Relaxed structures from a DFT study of H2S adsorbed on Si(111), with one Cl on each top Si atom

They can include metastable forms and reference structures, such as a clean host or a free molecule. Learned potentials proposed many of the starting structures, and made any amorphous part.

A slab (Cl9H11SSi54), relaxed in r2SCAN+rVV10 with the first 27 atoms held:
75
Lattice="11.531 0 0 -5.7655 9.9862 0 0 0 28" pbc="T T F"
H 1.921 1.11 5
H 5.765 1.11 5
H 9.609 1.11 5
H 0 4.439 5
H 3.843 4.439 5
H 7.687 4.439 5
H -1.922 7.767 5
H 1.921 7.767 5
H 5.765 7.767 5
Si 1.922 1.11 6.495
Si 5.766 1.11 6.495
Si 9.609 1.11 6.495
Si 0 4.438 6.495
Si 3.844 4.438 6.495
Si 7.687 4.438 6.495
Si -1.922 7.767 6.495
Si 1.922 7.767 6.495
Si 5.766 7.767 6.495
Si 0 0 7.28
Si 3.844 0 7.28
Si 7.687 0 7.28
Si -1.922 3.329 7.28
Si 1.922 3.329 7.28
Si 5.766 3.329 7.28
Si -3.844 6.657 7.28
Si 0 6.657 7.28
Si 3.844 6.657 7.28
Si 0 0 9.628
Si 3.844 0.001 9.628
Si 7.687 0 9.629
Si -1.922 3.329 9.629
Si 1.922 3.328 9.629
Si 5.766 3.328 9.629
Si -3.843 6.657 9.629
Si 0 6.657 9.628
Si 3.844 6.657 9.628
Si 0 2.219 10.416
Si 3.844 2.22 10.416
Si 7.689 2.219 10.416
Si -1.921 5.547 10.416
Si 1.922 5.547 10.415
Si 5.766 5.547 10.415
Si -3.842 8.877 10.414
Si 0 8.877 10.413
Si 3.844 8.876 10.415
Si 0 2.219 12.772
Si 3.844 2.22 12.772
Si 7.688 2.219 12.772
Si -1.921 5.548 12.771
Si 1.921 5.548 12.77
Si 5.768 5.548 12.77
Si -3.841 8.878 12.768
Si -0.002 8.878 12.768
Si 3.844 8.875 12.77
Si 1.923 1.109 13.542
Si 5.766 1.109 13.542
Si 9.61 1.107 13.541
Si 0 4.438 13.543
Si 3.845 4.441 13.54
Si 7.689 4.438 13.543
Si -1.921 7.767 13.542
Si 1.92 7.767 13.535
Si 5.77 7.767 13.536
Cl 1.923 1.107 15.603
Cl 5.768 1.107 15.604
Cl 9.611 1.105 15.606
Cl 0.003 4.439 15.604
Cl 3.845 4.437 15.605
Cl 7.688 4.439 15.604
Cl -1.92 7.767 15.602
Cl 1.91 7.766 15.599
Cl 5.78 7.766 15.599
H 3.838 6.693 17.762
H 3.839 8.607 17.952
S 3.84 7.558 18.789

A slab (Cl9H11SSi54), relaxed in r2SCAN+rVV10 with the first 27 atoms held:
75
Lattice="11.531 0 0 -5.7655 9.9862 0 0 0 28" pbc="T T F"
H 1.921 1.11 5
H 5.765 1.11 5
H 9.609 1.11 5
H 0 4.439 5
H 3.843 4.439 5
H 7.687 4.439 5
H -1.922 7.767 5
H 1.921 7.767 5
H 5.765 7.767 5
Si 1.922 1.11 6.495
Si 5.766 1.11 6.495
Si 9.609 1.11 6.495
Si 0 4.438 6.495
Si 3.844 4.438 6.495
Si 7.687 4.438 6.495
Si -1.922 7.767 6.495
Si 1.922 7.767 6.495
Si 5.766 7.767 6.495
Si 0 0 7.28
Si 3.844 0 7.28
Si 7.687 0 7.28
Si -1.922 3.329 7.28
Si 1.922 3.329 7.28
Si 5.766 3.329 7.28
Si -3.844 6.657 7.28
Si 0 6.657 7.28
Si 3.844 6.657 7.28
Si 0 0 9.629
Si 3.844 -0.001 9.629
Si 7.688 0 9.629
Si -1.921 3.329 9.629
Si 1.922 3.329 9.629
Si 5.766 3.329 9.629
Si -3.843 6.657 9.628
Si 0.001 6.657 9.628
Si 3.843 6.657 9.629
Si 0.001 2.218 10.416
Si 3.844 2.219 10.415
Si 7.689 2.219 10.415
Si -1.92 5.548 10.414
Si 1.923 5.547 10.417
Si 5.766 5.548 10.415
Si -3.843 8.876 10.416
Si 0.001 8.875 10.414
Si 3.844 8.876 10.416
Si 0.001 2.22 12.771
Si 3.843 2.218 12.77
Si 7.686 2.22 12.771
Si -1.92 5.549 12.768
Si 1.923 5.548 12.774
Si 5.766 5.549 12.77
Si -3.843 8.876 12.771
Si 0 8.874 12.768
Si 3.844 8.876 12.772
Si 1.922 1.109 13.543
Si 5.765 1.107 13.537
Si 9.609 1.11 13.54
Si 0.001 4.438 13.543
Si 3.846 4.437 13.541
Si 7.69 4.44 13.537
Si -1.921 7.766 13.543
Si 1.923 7.767 13.544
Si 5.767 7.767 13.543
Cl 1.924 1.109 15.604
Cl 5.763 1.096 15.6
Cl 9.618 1.105 15.606
Cl -0.001 4.437 15.604
Cl 3.851 4.434 15.606
Cl 7.696 4.444 15.599
Cl -1.919 7.764 15.603
Cl 1.923 7.769 15.604
Cl 5.767 7.763 15.604
H 7.729 2.176 17.677
H 6.091 3.109 18.058
S 7.087 2.579 18.785

A slab (Cl9H11SSi54), relaxed in r2SCAN+rVV10 with the first 27 atoms held:
75
Lattice="11.531 0 0 -5.7655 9.9862 0 0 0 28" pbc="T T F"
H 1.921 1.11 5
H 5.765 1.11 5
H 9.609 1.11 5
H 0 4.439 5
H 3.843 4.439 5
H 7.687 4.439 5
H -1.922 7.767 5
H 1.921 7.767 5
H 5.765 7.767 5
Si 1.922 1.11 6.495
Si 5.766 1.11 6.495
Si 9.609 1.11 6.495
Si 0 4.438 6.495
Si 3.844 4.438 6.495
Si 7.687 4.438 6.495
Si -1.922 7.767 6.495
Si 1.922 7.767 6.495
Si 5.766 7.767 6.495
Si 0 0 7.28
Si 3.844 0 7.28
Si 7.687 0 7.28
Si -1.922 3.329 7.28
Si 1.922 3.329 7.28
Si 5.766 3.329 7.28
Si -3.844 6.657 7.28
Si 0 6.657 7.28
Si 3.844 6.657 7.28
Si 0.001 0 9.629
Si 3.844 -0.001 9.629
Si 7.688 -0.001 9.629
Si -1.921 3.329 9.628
Si 1.922 3.329 9.628
Si 5.766 3.328 9.629
Si -3.843 6.657 9.628
Si 0.001 6.658 9.628
Si 3.844 6.657 9.628
Si 0.001 2.218 10.415
Si 3.845 2.218 10.414
Si 7.689 2.218 10.414
Si -1.92 5.548 10.413
Si 1.922 5.548 10.414
Si 5.767 5.547 10.415
Si -3.843 8.876 10.416
Si 0.001 8.877 10.417
Si 3.845 8.876 10.416
Si 0.001 2.219 12.771
Si 3.844 2.218 12.769
Si 7.69 2.218 12.769
Si -1.919 5.548 12.768
Si 1.921 5.548 12.768
Si 5.767 5.545 12.771
Si -3.842 8.876 12.772
Si 0.001 8.877 12.773
Si 3.844 8.876 12.772
Si 1.923 1.108 13.542
Si 5.767 1.111 13.541
Si 9.612 1.108 13.542
Si 0.002 4.437 13.542
Si 3.842 4.437 13.536
Si 7.692 4.437 13.535
Si -1.92 7.766 13.543
Si 1.923 7.766 13.543
Si 5.767 7.764 13.54
Cl 1.925 1.109 15.603
Cl 5.768 1.113 15.605
Cl 9.611 1.109 15.603
Cl 0.003 4.438 15.602
Cl 3.834 4.439 15.599
Cl 7.704 4.44 15.598
Cl -1.921 7.763 15.604
Cl 1.926 7.763 15.604
Cl 5.768 7.766 15.606
H 5.773 5.543 17.773
H 5.772 3.627 17.938
S 5.772 4.665 18.788
